Relaxed crystal structures

YPtSn (Pnma), relaxed in r2SCAN:
{"group": "Pnma", "cell": {"a": 7.22, "b": 4.541, "c": 7.994}, "sites": [["Y", "4c", 0.0106, 0.25, 0.6965], ["Pt", "4c", 0.2853, 0.25, 0.4099], ["Sn", "4c", 0.1786, 0.25, 0.085]]}

YPtSn (P-6m2), relaxed in r2SCAN:
{"group": "P-6m2", "cell": {"a": 4.604, "c": 7.243}, "sites": [["Y", "1a", 0, 0, 0], ["Y", "1b", 0, 0, 0.5], ["Sn", "2h", "1/3", "2/3", 0.2326], ["Pt", "2i", "2/3", "1/3", 0.2736]]}

YPtSn (I41md), relaxed in r2SCAN:
{"group": "I4_1md", "cell": {"a": 4.098, "c": 16.959}, "sites": [["Y", "4a", 0, 0, 0], ["Pt", "4a", 0, 0, 0.5602], ["Sn", "4a", 0, 0, 0.406]]}

YPtSn (F-43m), relaxed in r2SCAN:
{"group": "F-43m", "cell": {"a": 6.619}, "sites": [["Y", "4b", 0.5, 0.5, 0.5], ["Pt", "4c", 0.25, 0.25, 0.25], ["Sn", "4a", 0, 0, 0]]}

YPtSn (F-43m), relaxed in PBE:
{"group": "F-43m", "cell": {"a": 6.656}, "sites": [["Y", "4b", 0.5, 0.5, 0.5], ["Pt", "4c", 0.25, 0.25, 0.25], ["Sn", "4a", 0, 0, 0]]}

YPtSn (P4/nmm), relaxed in r2SCAN:
{"group": "P4/nmm", "origin": 2, "cell": {"a": 4.218, "c": 7.612}, "sites": [["Sn", "2a", 0.75, 0.25, 0], ["Y", "2c", 0.25, 0.25, 0.357], ["Pt", "2c", 0.25, 0.25, 0.7314]]}

YPtSn (P-62m), relaxed in r2SCAN:
{"group": "P-62m", "cell": {"a": 7.101, "c": 4.45}, "sites": [["Y", "3f", 0.4354, 0, 0], ["Sn", "1a", 0, 0, 0], ["Sn", "2d", "1/3", "2/3", 0.5], ["Pt", "3g", 0.7587, 0, 0.5]]}

YPtSn (Imm2), relaxed in r2SCAN:
{"group": "Imm2", "cell": {"a": 4.61, "b": 7.254, "c": 7.913}, "sites": [["Y", "2a", 0, 0, 0.54], ["Y", "2b", 0, 0.5, 0.4792], ["Sn", "4d", 0, 0.2153, 0.1718], ["Pt", "4d", 0, 0.2858, 0.8397]]}

YPtSn (P63mc), relaxed in r2SCAN:
{"group": "P6_3mc", "cell": {"a": 4.606, "c": 7.245}, "sites": [["Y", "2a", 0, 0, 0], ["Pt", "2b", "1/3", "2/3", 0.3134], ["Sn", "2b", "1/3", "2/3", 0.7281]]}
